Relaxed surfaces of B5Nb3Mo2In2 (Cmcm)

Miller indices refer to the conventional cell with roughly a = 3.2 Å, b = 64.7 Å, c = 3.1 Å. A slab's termination, or an adsorbate's site, needn't be the most stable one. Unless it was free, the lattice is the bulk crystal's, which may come from another functional.

A (010) slab (10 B, 4 In, 4 Mo and 6 Nb atoms), relaxed in r2SCAN+rVV10 with the first 18 atoms held:
24
Lattice="3.1136 0 0 0 3.22 0 0 0 43.7015" pbc="T T F"
Mo 0.778 1.61 11.959
Nb 2.335 0 13.74
B 0.778 1.61 14.512
B 2.335 1.61 15.522
Mo 0.778 0 16.243
Nb 2.335 1.61 18.045
B 0.778 0 18.834
B 2.335 0 19.815
Nb 0.778 1.61 20.604
Mo 2.335 0 22.406
B 0.778 1.61 23.127
B 2.335 1.61 24.137
Nb 0.778 0 24.909
Mo 2.335 1.61 26.69
B 0.778 0 27.437
B 2.335 0 28.384
Nb 0.778 1.61 29.22
In 2.335 0 31.259
In 0.778 0 7.367
Nb 2.335 1.61 9.449
B 0.778 0 10.263
B 2.335 0 11.207
In 2.335 0 34.156
In 0.778 1.61 36.572

A (191) slab (50 B, 20 In, 20 Mo and 30 Nb atoms), relaxed in r2SCAN+rVV10:
120
Lattice="4.4791 0 0 -1.4584 33.3378 0 0 0 25.1922" pbc="T T F"
In -0.129 15.68 7.264
B 0.937 19.566 7.576
In 0.05 9.89 7.772
B -0.226 23.967 7.773
Mo 3.156 20.127 7.862
Nb 2.073 17.508 7.979
B 3.206 22.58 8.026
B 3.081 28.37 7.994
Mo 2.02 24.526 8.082
B -0.117 18.284 8.172
Nb 0.96 21.894 8.204
Nb 0.821 29.021 8.18
B 1.936 32.667 8.284
Nb -0.318 33.311 8.447
B 2.252 3.436 8.489
Nb -0.235 26.27 8.45
B 1.997 27.019 8.464
Nb -0.041 4.248 8.689
In 2.327 11.981 8.712
Mo 3.103 30.683 8.845
B 0.866 31.348 8.788
In 2.276 6.239 9.037
Mo 3.383 1.619 9.11
B 1.131 2.31 9.098
In 2.17 14.816 9.38
B 3.247 18.77 9.613
Mo 0.983 19.487 9.865
B 2.064 23.216 9.853
In 2.279 9.107 9.961
B 0.9 27.612 10.047
Nb -0.063 16.765 10.096
Mo -0.178 23.877 10.093
B 2.166 17.52 10.342
Nb 3.244 21.192 10.303
Nb 3.135 28.305 10.32
B -0.239 31.974 10.343
B 1.001 21.912 10.549
B 0.057 2.949 10.582
Nb 2.062 25.582 10.551
Nb 1.991 32.658 10.62
Nb 2.295 3.718 10.842
In 0.071 11.245 10.776
B -0.172 26.294 10.799
Mo 0.901 29.98 10.863
Mo 1.208 0.995 11.122
B -1.326 30.654 11.105
In 0.075 5.698 11.304
B 3.461 1.719 11.378
In -0.011 14.062 11.594
B 1.077 18.085 11.717
Mo 3.297 18.809 11.934
B -0.087 22.52 11.971
In 0.048 8.458 12.229
Nb 2.246 16.048 12.217
Mo 2.136 23.197 12.181
B 3.224 26.895 12.226
B -0.001 16.861 12.482
Nb 1.084 20.497 12.462
Nb 0.98 27.606 12.46
B 2.067 31.258 12.498
B 2.363 2.275 12.71
B 3.315 21.216 12.694
Nb -0.077 24.868 12.732
Nb -0.181 31.977 12.73
Nb 0.115 3.089 12.975
In 2.313 10.678 12.963
B 2.158 25.579 12.966
Mo -1.233 29.277 13.011
B 0.99 29.954 13.222
Mo 3.543 0.327 13.258
B 1.284 1.051 13.475
In 2.372 5.074 13.598
B 3.379 17.418 13.815
In 2.287 13.439 13.888
Mo 1.153 18.141 14.071
B 2.228 21.82 14.087
Nb 0.066 15.418 14.35
Mo 0.002 22.494 14.329
In 2.29 7.891 14.416
B 1.075 26.18 14.394
B 2.304 16.187 14.61
Nb 3.391 19.816 14.572
Nb -1.159 26.892 14.641
B -0.098 30.562 14.643
B 1.142 20.501 14.849
B 0.195 1.616 14.851
Nb 2.247 24.169 14.872
Nb 2.138 31.282 14.889
Nb 2.424 2.371 15.096
B 0.003 24.862 15.145
Mo 1.081 28.597 15.1
In 0.082 10.029 15.231
B -1.161 29.258 15.339
Mo -0.08 32.987 15.327
B 3.593 0.366 15.579
In 0.191 4.321 15.812
B 1.23 16.826 16.094
Mo 3.458 17.517 16.082
In 0.085 12.897 16.155
Mo 2.279 21.791 16.347
B 0.037 21.126 16.404
In 0.035 7.155 16.48
Nb 2.402 14.888 16.503
B 0.109 15.7 16.703
Nb 1.221 19.163 16.745
B -1.094 25.455 16.729
Nb 1.137 26.205 16.742
B 3.446 19.808 16.908
B 2.479 0.852 17.02
Nb 0.082 23.454 17.012
Nb -0.057 30.58 16.989
Mo -1.117 27.948 17.11
Nb 0.289 1.629 17.213
B 2.301 24.104 17.198
B 2.176 29.895 17.166
Mo 2.226 32.347 17.33
In 2.312 9.246 17.42
B 1.129 28.507 17.419
B -0.034 32.908 17.616
In 2.491 3.456 17.928

A (131) slab (50 B, 20 In, 20 Mo and 30 Nb atoms), relaxed in r2SCAN+rVV10:
120
Lattice="4.4791 0 0 1.0069 31.9567 0 0 0 25.5957" pbc="T T F"
B 3.948 27.955 7.389
Mo 1.724 28.563 7.621
Nb 3.923 30.316 7.642
B 1.695 31.023 7.732
B 1.802 8.483 7.808
Nb 3.988 9.32 7.861
In 1.843 11.402 7.919
B 2.914 26.634 7.908
In 1.813 14.421 7.967
B 5.129 23.601 8.089
In 4.052 16.498 8.159
Mo 2.863 24.223 8.251
Nb 5.146 26.021 8.254
B 2.944 4.408 8.405
Nb 0.689 5.071 8.443
B 0.68 7.499 8.628
In 4.151 19.452 8.649
B 4.086 0.091 8.735
Mo 2.935 6.822 8.777
Nb 1.761 21.641 8.894
B 4.064 22.477 8.917
Nb 1.843 0.761 9.013
B 1.881 3.195 9.14
Mo 4.11 2.579 9.33
B 1.75 27.643 9.631
Mo 3.999 28.338 9.698
Nb 1.751 30.087 9.861
B 3.995 30.844 9.917
B 4.084 8.413 9.965
Nb 1.845 9.215 10.068
In 4.107 11.262 10.158
B 2.946 23.222 10.225
Mo 5.169 23.982 10.346
In 4.101 14.167 10.389
Nb 2.938 25.743 10.448
B 0.774 4.119 10.558
In 1.86 16.358 10.552
B 5.174 26.489 10.551
Nb 2.999 4.858 10.701
In 1.913 19.266 10.835
Mo 0.762 6.598 10.87
B 3.011 7.355 10.983
Nb 4.127 21.336 11.067
B 2.927 31.72 11.144
Nb 4.148 0.504 11.226
B 1.868 22.137 11.189
Mo 1.915 2.275 11.47
B 4.169 2.979 11.548
B 4.083 27.372 11.828
Mo 1.835 28.076 11.899
Nb 4.074 29.828 12.099
B 1.914 8.163 12.189
B 1.844 30.58 12.189
Nb 4.146 9.014 12.282
B 0.772 22.962 12.423
In 1.915 11.061 12.491
Mo 2.998 23.717 12.499
In 1.922 13.942 12.703
Nb 5.258 25.479 12.699
B 3.084 3.842 12.806
B 3.004 26.234 12.789
Nb 0.83 4.596 12.897
In 4.166 16.134 12.893
Mo 3.09 6.359 13.097
In 4.173 19.014 13.105
B 0.837 7.114 13.173
Nb 1.942 21.062 13.313
B 4.174 21.912 13.407
B 5.251 31.452 13.407
Nb 2.014 0.247 13.497
Mo 4.253 1.999 13.697
B 2.005 2.704 13.767
B 1.919 27.096 14.048
Mo 4.173 27.8 14.125
B 4.22 7.938 14.407
Nb 1.94 29.572 14.37
Nb 1.961 8.74 14.528
B 4.168 30.312 14.452
B 3.077 22.721 14.612
Mo 0.847 23.478 14.725
In 4.175 10.809 14.76
Nb 3.089 25.217 14.895
B 0.914 3.586 15.045
In 4.228 13.717 15.043
B 0.835 25.956 15.038
Nb 3.15 4.333 15.148
Mo 0.919 6.094 15.25
In 1.987 15.908 15.207
B 3.142 6.854 15.371
In 1.981 18.814 15.437
Nb 4.243 20.86 15.528
B 2.004 21.663 15.63
B 3.1 31.188 15.679
Nb 5.344 31.945 15.734
Mo 2.089 1.737 15.898
B 4.338 2.433 15.964
Mo 1.978 27.496 16.266
B 4.207 26.88 16.456
Nb 4.245 29.315 16.583
B 2.024 7.599 16.679
Nb 4.327 8.435 16.702
Mo 3.153 23.254 16.818
In 1.937 10.623 16.947
B 2.002 29.985 16.861
B 0.929 22.576 16.968
Nb 0.92 25.004 17.153
B 3.144 25.667 17.191
Nb 0.942 4.054 17.342
Mo 3.225 5.853 17.345
In 2.036 13.577 17.436
B 0.959 6.475 17.507
In 4.275 15.655 17.628
B 3.174 3.442 17.688
In 4.245 18.673 17.677
Nb 2.1 20.755 17.735
B 4.286 21.593 17.788
B 5.4 31.009 17.863
Mo 4.364 1.513 17.974
Nb 3.172 31.716 17.953
B 2.14 2.121 18.207

A (010) slab (10 B, 4 In, 4 Mo and 6 Nb atoms), relaxed in r2SCAN+rVV10:
24
Lattice="3.1136 0 0 0 3.22 0 0 0 44.3658" pbc="T T F"
In 0.778 0 7.186
In 0.778 0 10.183
Nb 2.335 1.61 12.296
B 0.778 0 13.125
B 2.335 0 14.068
Mo 0.778 1.61 14.819
Nb 2.335 0 16.602
B 0.778 1.61 17.37
B 2.335 1.61 18.382
Mo 0.778 0 19.101
Nb 2.335 1.61 20.904
B 0.778 0 21.691
B 2.335 0 22.675
Nb 0.778 1.61 23.462
Mo 2.335 0 25.264
B 0.778 1.61 25.984
B 2.335 1.61 26.995
Nb 0.778 0 27.764
Mo 2.335 1.61 29.547
B 0.778 0 30.298
B 2.335 0 31.241
Nb 0.778 1.61 32.07
In 2.335 0 34.183
In 2.335 0 37.179

A (1 11 1) slab (50 B, 20 In, 20 Mo and 30 Nb atoms), relaxed in r2SCAN+rVV10 with the first 50 atoms held:
120
Lattice="4.4791 0 0 0.7059 34.0809 0 0 0 26.5328" pbc="T T F"
Nb 0.993 26.178 11.119
Nb 4.39 23.388 11.239
B 2.075 29.877 11.352
B 2.15 24.124 11.524
In 2.3 11.835 11.564
Nb 4.314 30.597 11.631
B 0.211 0.16 11.843
In 2.376 6.315 11.827
Mo 3.232 27.859 11.771
B 3.383 15.804 11.901
B 0.993 28.531 12.031
Nb 2.451 0.94 12.145
Mo 1.143 16.5 12.171
Nb 4.54 13.736 12.301
Mo 2.075 32.257 12.274
B 2.225 20.226 12.415
B 4.314 32.954 12.544
In 4.615 8.361 12.619
B 2.3 14.516 12.603
Mo 4.465 20.899 12.675
Nb 3.383 18.161 12.815
In 0.211 2.841 12.881
B 1.068 24.634 12.922
B 1.143 18.881 13.094
Nb 3.307 25.369 13.207
Nb 2.225 22.58 13.326
B 4.39 29.068 13.439
B 4.465 23.315 13.611
In 4.615 11.026 13.652
Nb 2.15 29.788 13.718
In 0.211 5.507 13.914
Mo 1.068 27.05 13.858
B 3.232 33.433 13.93
B 1.218 14.995 13.989
B 3.307 27.722 14.118
Nb 0.287 0.132 14.232
Mo 3.458 15.692 14.259
Nb 2.376 12.928 14.388
Mo 4.39 31.449 14.361
B 4.54 19.418 14.502
B 2.15 32.145 14.631
In 2.451 7.553 14.706
B 4.615 13.708 14.69
Mo 2.3 20.09 14.762
Nb 1.218 17.352 14.902
In 2.526 2.033 14.968
B 3.383 23.825 15.009
B 3.458 18.072 15.181
Nb 1.143 24.561 15.294
Nb 4.54 21.771 15.413
In 2.175 13.768 7.289
B 3.244 17.58 7.875
Nb 4.384 15.503 8.137
Mo 0.987 18.115 8.199
B 2.192 16.255 8.384
B 2.092 21.963 8.353
B 1.034 20.565 8.54
Nb 3.269 19.856 8.647
Mo 4.337 22.506 8.696
B 0.93 26.372 8.814
In 4.643 9.932 8.908
Nb 3.149 27.02 9.048
Nb 2.086 24.227 9.162
B 4.318 24.993 9.233
In 4.469 12.752 9.321
B 4.262 30.702 9.317
In 4.618 6.79 9.513
Nb 2.006 31.349 9.541
B 3.188 29.352 9.75
B 2.42 0.766 9.795
Mo 0.948 28.673 9.78
B 1.079 16.639 9.858
Nb 0.115 1.59 10.086
Nb 2.24 14.607 10.206
Mo 3.296 17.336 10.153
Mo 4.245 32.987 10.285
B 1.992 33.684 10.3
B 4.385 21.069 10.363
B 4.474 15.335 10.503
In 2.434 3.595 10.634
In 2.388 9.035 10.561
Mo 2.144 21.722 10.65
Nb 1.076 19.009 10.696
B 3.235 25.481 10.813
B 3.314 19.717 10.988
B 2.219 28.232 15.545
B 2.297 22.468 15.72
Nb 4.457 28.94 15.837
In 2.393 10.273 15.898
Mo 3.389 26.227 15.883
In 2.438 4.833 15.972
B 1.059 32.614 16.03
B 3.541 14.265 16.232
Mo 1.288 14.962 16.248
B 1.148 26.88 16.17
Nb 3.292 33.342 16.326
Nb 4.711 12.278 16.446
Mo 2.237 30.613 16.38
B 2.407 13.101 16.738
B 4.453 31.31 16.675
B 2.345 18.597 16.783
Mo 4.585 19.276 16.753
In 0.209 7.078 17.019
Nb 3.527 16.6 16.992
In 0.357 1.116 17.212
B 1.271 17.247 17.216
B 1.215 22.956 17.3
Nb 3.446 23.722 17.37
Nb 2.384 20.929 17.485
In 0.183 3.935 17.625
B 4.603 21.576 17.718
Mo 1.196 25.442 17.837
Nb 2.263 28.093 17.885
B 4.498 27.384 17.993
B 3.341 31.694 18.149
B 3.441 25.986 18.18
Mo 4.545 29.834 18.334
Nb 1.149 32.446 18.396
B 2.288 30.369 18.658
In 2.651 0.1 19.244

A (1 11 1) slab (50 B, 20 In, 20 Mo and 30 Nb atoms), relaxed in r2SCAN+rVV10 with the first 58 atoms held:
120
Lattice="4.4791 0 0 0.7059 34.0809 0 0 0 28.5977" pbc="T T F"
In 2.376 3.65 11.827
Nb 1.068 18.969 11.76
B 3.232 25.442 11.867
B 3.307 19.689 12.039
Nb 0.993 26.178 12.152
Nb 4.39 23.388 12.271
B 2.075 29.877 12.385
In 2.3 11.835 12.597
B 2.15 24.124 12.556
Nb 4.314 30.597 12.663
Mo 3.232 27.859 12.803
B 0.211 0.16 12.875
In 2.376 6.315 12.859
B 3.383 15.804 12.934
B 0.993 28.531 13.063
Nb 2.451 0.94 13.177
Mo 1.143 16.5 13.204
Nb 4.54 13.736 13.333
Mo 2.075 32.257 13.307
B 2.225 20.226 13.447
B 2.3 14.516 13.636
B 4.314 32.954 13.577
In 4.615 8.361 13.652
Mo 4.465 20.899 13.707
Nb 3.383 18.161 13.847
In 0.211 2.841 13.914
B 1.068 24.634 13.954
B 1.143 18.881 14.126
Nb 3.307 25.369 14.239
Nb 2.225 22.58 14.359
B 4.39 29.068 14.472
B 4.465 23.315 14.644
In 4.615 11.026 14.684
Nb 2.15 29.788 14.751
In 0.211 5.507 14.946
Mo 1.068 27.05 14.89
B 1.218 14.995 15.021
B 3.232 33.433 14.962
B 3.307 27.722 15.151
Nb 0.287 0.132 15.264
Mo 3.458 15.692 15.291
Nb 2.376 12.928 15.42
Mo 4.39 31.449 15.394
B 4.54 19.418 15.534
In 2.451 7.553 15.739
B 4.615 13.708 15.723
B 2.15 32.145 15.664
Mo 2.3 20.09 15.795
Nb 1.218 17.352 15.934
In 2.526 2.033 16.001
B 3.383 23.825 16.041
B 3.458 18.072 16.213
Nb 1.143 24.561 16.326
Nb 4.54 21.771 16.446
B 2.225 28.259 16.559
B 2.3 22.507 16.731
In 2.451 10.218 16.771
Nb 4.465 28.98 16.838
In 2.124 13.844 8.132
B 3.24 17.571 8.91
In 2.341 11.066 9.025
Nb 4.377 15.502 9.195
Mo 0.985 18.098 9.24
B 2.19 16.247 9.392
B 2.089 21.945 9.392
B 1.031 20.546 9.595
In 4.587 9.221 9.734
Nb 3.264 19.841 9.694
Mo 4.337 22.489 9.735
B 0.93 26.359 9.851
Nb 3.149 27.007 10.093
Nb 2.087 24.214 10.197
B 4.317 24.981 10.267
B 4.26 30.698 10.349
In 4.516 12.725 10.415
Nb 2.005 31.346 10.575
B 2.421 0.756 10.832
Mo 0.947 28.669 10.812
B 3.187 29.348 10.779
B 1.084 16.625 10.894
Nb 0.102 1.593 11.138
Nb 2.249 14.594 11.224
Mo 3.298 17.323 11.192
Mo 4.243 32.982 11.316
B 1.985 33.683 11.329
B 4.387 21.049 11.403
B 4.478 15.327 11.545
In 2.355 9.013 11.669
Mo 2.145 21.709 11.687
In 2.471 4.855 16.929
Mo 3.388 26.24 16.911
B 1.055 32.622 17.053
B 1.146 26.9 17.195
B 3.547 14.266 17.269
Mo 1.289 14.967 17.281
Mo 2.234 30.625 17.405
Nb 3.283 33.354 17.374
Nb 4.725 12.275 17.46
B 4.448 31.324 17.704
B 2.405 13.112 17.766
B 2.346 18.601 17.819
Mo 4.586 19.28 17.786
Nb 3.527 16.603 18.023
In 0.31 1.143 18.183
B 1.273 17.251 18.249
B 1.216 22.968 18.331
Nb 3.446 23.735 18.401
Nb 2.384 20.942 18.505
B 4.602 21.59 18.747
In 0.24 4.647 18.863
Mo 1.196 25.459 18.863
Nb 2.269 28.108 18.903
B 4.502 27.403 19.003
B 3.444 26.003 19.205
B 3.343 31.702 19.206
Mo 4.548 29.851 19.358
Nb 1.155 32.447 19.403
In 2.486 2.802 19.573
B 2.293 30.378 19.687
In 2.703 0.024 20.466

A (191) slab (50 B, 20 In, 20 Mo and 30 Nb atoms), relaxed in r2SCAN+rVV10 with the first 52 atoms held:
120
Lattice="4.4791 0 0 -1.4584 33.3378 0 0 0 26.9193" pbc="T T F"
Nb 3.232 21.083 11.239
B 2.15 17.432 11.256
B 0.061 3.057 11.396
Nb 1.999 32.744 11.413
B 0.993 21.819 11.472
Nb 2.075 25.525 11.473
Nb 2.3 3.854 11.649
In -0.014 11.29 11.657
B -0.165 26.277 11.711
Mo 0.917 30.02 11.724
B -1.322 30.707 11.941
Mo 1.218 1.104 11.951
B 3.458 1.816 12.177
In 0.061 5.798 12.265
In -0.014 14.015 12.521
B 1.068 17.997 12.609
Mo 3.307 18.709 12.835
B -0.09 22.443 12.844
In 0.061 8.522 13.128
Nb 2.225 15.958 13.137
Mo 2.15 23.13 13.062
B 3.232 26.873 13.074
Nb 0.993 27.625 13.313
B 2.075 31.331 13.313
B -0.014 16.756 13.39
Nb 1.068 20.407 13.373
B 2.376 2.38 13.53
Nb -0.165 32.068 13.547
B 3.307 21.143 13.606
Nb -0.09 24.849 13.607
Nb 0.136 3.178 13.782
In 2.3 10.614 13.791
B 2.15 25.601 13.845
Mo -1.247 29.344 13.857
Mo 3.533 0.427 14.085
B 0.993 30.031 14.075
B 1.294 1.14 14.31
In 2.376 5.121 14.398
In 2.3 13.339 14.655
B 3.383 17.32 14.743
Mo 1.143 18.033 14.968
B 2.225 21.767 14.978
Mo -0.014 22.454 15.196
B 1.068 26.197 15.208
In 2.376 7.846 15.262
Nb 0.061 15.282 15.271
Nb -1.172 26.949 15.446
B -0.09 30.655 15.447
B 2.3 16.08 15.523
Nb 3.383 19.73 15.506
B 0.211 1.704 15.663
Nb 2.15 31.391 15.68
In 0.06 12.713 7.98
In -0.183 15.593 8.169
B 0.922 19.498 8.483
B -0.23 23.908 8.69
Mo 3.149 20.051 8.778
Nb 2.059 17.445 8.909
B 3.09 28.347 8.878
B -0.132 18.206 9.046
B 3.193 22.522 8.97
Mo 2.019 24.472 8.999
Nb 0.947 21.82 9.122
Nb 0.83 29.011 9.065
B 1.948 32.704 9.095
Nb 1.151 0.026 9.272
B 2.265 3.523 9.305
Nb -0.233 26.224 9.352
B 1.999 27 9.381
Nb -0.038 4.358 9.539
In 2.268 11.772 9.561
B 0.872 31.385 9.613
Mo 3.111 30.708 9.688
Mo 3.388 1.704 9.921
B 1.135 2.397 9.895
In 2.277 6.366 9.997
In 2.145 14.68 10.271
B 3.241 18.685 10.521
Mo 0.976 19.403 10.773
B 2.069 23.136 10.752
In 2.232 9.155 10.859
B 0.915 27.585 10.919
Nb -0.082 16.677 10.995
Mo -0.172 23.813 10.995
Nb 3.149 28.31 11.196
B -0.228 32.023 11.165
Nb 2.233 24.164 15.723
B 1.131 20.452 15.754
Nb 2.444 2.459 15.925
Mo 1.075 28.661 15.924
B -0.012 24.89 16
In 0.129 9.981 16.06
Mo -0.074 33.071 16.147
B -1.166 29.338 16.168
B 3.599 0.451 16.399
In 0.216 4.456 16.649
In 0.085 12.77 16.922
B 1.227 16.739 17.024
Mo 3.453 17.433 16.998
Mo 2.271 21.766 17.232
B 0.031 21.089 17.307
In 0.094 7.365 17.359
Nb 2.4 14.778 17.38
B -1.096 25.474 17.538
B 0.097 15.613 17.614
Nb 1.211 19.11 17.647
Nb 1.136 26.25 17.568
B 3.434 19.77 17.825
Nb -0.044 30.654 17.797
B 2.493 0.93 17.873
Nb 0.073 23.464 17.854
Mo -1.116 28.003 17.921
B 2.189 29.952 17.949
Nb 0.302 1.692 18.01
B 2.292 24.127 18.041
Mo 2.233 32.423 18.141
B 1.133 28.566 18.229
B -0.019 32.976 18.436
In 2.544 3.544 18.75
In 2.302 6.423 18.94

A (171) slab (50 B, 20 In, 20 Mo and 30 Nb atoms), relaxed in r2SCAN+rVV10 with the first 44 atoms held:
120
Lattice="4.4791 0 0 0.8564 32.7312 0 0 0 25.1211" pbc="T T F"
Nb 4.239 27.337 10.624
Mo 3.082 31.839 10.582
B 3.307 4.26 10.699
Nb 2.075 18.435 10.735
Nb 0.917 22.889 10.681
B 1.999 28.103 10.813
B 5.321 32.539 10.754
B 4.314 19.248 10.936
B 3.157 23.639 10.865
In 4.39 11.015 11.211
In 2.15 13.145 11.736
B 2.225 4.912 12.012
B 3.383 0.52 12.082
B 0.917 28.787 12.135
Nb 4.465 5.724 12.213
B 3.232 19.899 12.249
B 2.075 24.351 12.194
Nb 1.143 1.27 12.267
Nb 3.157 29.553 12.323
In 2.15 15.92 12.421
Mo 0.993 20.625 12.428
Mo 4.314 25.051 12.366
Mo 3.383 2.999 12.693
In 2.225 7.704 12.7
Nb 2.075 26.802 12.798
Mo 0.917 31.304 12.755
B 1.143 3.725 12.872
Nb 4.39 17.9 12.909
Nb 3.232 22.354 12.854
B 3.157 32.004 12.927
B 0.993 23.103 13.039
B 4.314 27.568 12.987
B 2.15 18.712 13.109
In 2.225 10.479 13.385
In 4.465 12.609 13.91
B 4.54 4.376 14.185
B 3.232 28.252 14.308
B 2.075 32.716 14.256
Nb 3.458 0.734 14.44
Nb 2.3 5.188 14.386
B 1.068 19.363 14.422
B 4.39 23.816 14.367
Mo 2.15 24.516 14.54
Nb 0.993 29.018 14.497
B 2.115 5.735 7.712
B 3.254 1.596 7.799
In 2.114 14.332 7.781
Nb 0.999 2.259 7.92
Nb 4.294 6.569 7.859
In 2.024 17.192 7.924
B 5.256 29.976 7.85
B 3.088 21.117 8.046
B 1.936 25.536 7.953
Nb 2.994 30.65 7.994
In 2.139 8.594 8.13
Mo 4.186 26.12 8.224
Mo 0.836 21.693 8.299
B 0.88 24.169 8.316
B 2.182 0.314 8.396
B 0.987 4.654 8.387
B 4.164 28.665 8.439
Mo 3.24 3.962 8.456
Nb 3.113 23.484 8.522
Nb 1.933 27.891 8.463
Mo 5.276 32.38 8.509
Nb 4.216 19.089 8.589
B 2.033 19.874 8.716
In 2.113 11.472 8.822
In 4.359 13.534 9.554
B 4.393 5.41 9.828
B 1.079 1.057 9.898
B 3.079 29.354 9.938
Nb 2.152 6.197 10.032
Nb 3.308 1.782 10.125
In 4.322 16.454 10.121
B 0.927 20.437 10.123
B 4.233 24.906 10.062
Nb 0.833 30.095 10.167
Mo 3.141 21.181 10.332
Mo 1.993 25.597 10.259
In 4.409 8.208 10.395
Mo 1.065 3.495 10.513
Mo 3.311 20.128 14.608
In 4.445 15.416 14.727
Mo 1.234 2.443 14.789
Mo 3.239 30.758 14.862
B 3.448 3.187 14.998
In 4.532 7.169 15
Nb 1.067 21.842 14.996
Nb 4.398 26.26 14.954
Nb 2.223 17.427 15.089
B 0.998 31.449 15.059
B 3.296 22.567 15.223
B 2.153 27.001 15.183
B 4.461 18.214 15.293
In 4.495 10.09 15.567
In 2.262 12.152 16.299
B 2.342 3.749 16.405
Nb 0.159 4.535 16.532
Nb 1.262 0.14 16.599
Mo 4.434 23.975 16.612
B 3.388 18.97 16.734
Mo 1.135 19.662 16.665
B 2.193 23.31 16.726
B 1.068 27.69 16.683
Nb 3.299 28.464 16.658
Mo 3.539 1.931 16.823
B 4.352 32.186 16.805
Mo 1.046 30.235 16.897
In 2.236 15.03 16.991
B 1.287 2.506 17.075
Nb 2.237 25.705 17.127
In 2.351 6.432 17.197
Nb 3.376 21.364 17.201
B 3.296 30.819 17.168
In 2.261 9.292 17.341
Nb 4.561 17.054 17.262
B 1.121 22.028 17.322
B 4.455 26.379 17.271
B 2.26 17.888 17.409

A (151) slab (50 B, 20 In, 20 Mo and 30 Nb atoms), relaxed in r2SCAN+rVV10 with the first 44 atoms held:
120
Lattice="4.4791 0 0 -1.3079 32.2687 0 0 0 25.9667" pbc="T T F"
In -0.466 16.244 10.969
B 0.616 23.018 11.025
Nb -0.541 29.942 11.108
Mo 2.856 23.754 11.155
B 1.698 30.719 11.245
In -0.466 19.059 11.465
Nb 0.616 25.507 11.464
B 2.856 26.268 11.598
B 4.089 8.048 11.799
Nb 1.774 21.067 11.818
Nb 1.849 8.872 11.944
B -0.466 21.891 11.963
B 0.767 3.672 12.165
Nb 3.006 4.432 12.298
In -0.391 10.88 12.297
B 0.616 31.49 12.517
Mo 0.767 6.186 12.607
Nb 4.164 -0.002 12.654
B 3.006 6.922 12.737
In -0.391 13.695 12.793
B 1.774 27.068 12.875
Mo 1.924 1.774 12.967
Mo -0.466 27.778 13
B 4.164 2.484 13.092
In 1.849 15.856 13.174
B 2.931 22.63 13.23
Nb 1.774 29.553 13.313
Mo 0.692 23.366 13.359
B -0.466 30.33 13.449
In 1.849 18.671 13.669
Nb 2.931 25.119 13.668
B 0.692 25.88 13.802
B 1.924 7.66 14.003
Nb -0.391 20.679 14.023
Nb -0.315 8.484 14.148
B 1.849 21.503 14.168
B 3.082 3.284 14.369
Nb 0.842 4.044 14.503
In 1.924 10.492 14.502
B 2.931 31.102 14.722
Mo 3.082 5.798 14.812
B 0.842 6.534 14.941
Nb 0.692 31.879 14.858
In 1.924 13.307 14.997
B 3.981 8.583 7.452
Nb 1.682 9.429 7.559
B 0.641 4.453 7.819
In -0.459 11.527 7.753
Nb 2.865 5.125 7.899
In -0.524 14.53 8.141
B 1.784 0.111 8.161
B 2.852 7.55 8.2
Nb 4.001 0.794 8.258
Mo 0.628 6.862 8.319
B 4.047 3.214 8.498
In 1.71 16.547 8.495
B 1.638 27.957 8.564
Mo 1.804 2.557 8.656
Mo -0.591 28.558 8.795
B -0.616 31.112 8.836
B 2.798 23.528 8.912
Nb 1.633 30.342 8.913
B 0.582 26.613 9.008
Mo 0.538 24.145 9.132
In 1.77 19.397 9.276
Nb 2.815 25.942 9.262
B 1.778 8.389 9.594
Nb -0.566 21.519 9.631
Nb 4.02 9.192 9.742
B 1.728 22.345 9.68
B 2.944 4.053 9.95
In 1.803 11.229 9.975
Nb 0.695 4.79 10.128
B 2.777 31.903 10.286
Mo 2.934 6.529 10.402
Nb 1.84 0.388 10.464
In 1.774 14.089 10.501
B 0.705 7.283 10.551
Mo 4.081 2.148 10.75
B -0.548 27.472 10.709
B 1.857 2.862 10.89
Mo 1.692 28.176 10.86
Mo 4.245 1.376 15.107
B -0.399 26.69 15.077
Mo 1.856 27.404 15.217
B 2.006 2.08 15.258
B 0.754 22.269 15.415
In -0.316 15.463 15.466
Nb -0.381 29.164 15.503
Mo 3.003 23.022 15.564
B 1.853 29.918 15.681
Nb 0.764 24.761 15.839
In -0.345 18.322 15.991
B 2.994 25.499 16.017
Nb 1.918 20.359 16.225
B -0.27 7.207 16.287
Nb 2.025 8.033 16.335
B -0.319 21.163 16.373
Nb 3.123 3.609 16.705
In -0.312 10.154 16.69
Mo 0.92 5.407 16.834
B 0.877 2.938 16.958
B 3.14 6.024 17.055
B 0.766 30.708 17.131
Nb 2.997 31.479 17.053
Mo 2.05 0.994 17.172
Mo -0.346 26.994 17.311
B 4.3 1.595 17.403
In -0.251 13.004 17.472
B 1.891 26.338 17.469
Mo 0.83 22.69 17.647
Nb 1.937 28.757 17.708
In 1.982 15.022 17.826
B 3.085 22.001 17.767
B -0.326 29.441 17.806
Nb 3.072 24.427 18.068
B 0.817 25.099 18.147
In 1.918 18.024 18.214
Nb -0.224 20.123 18.407
B 1.956 20.969 18.515
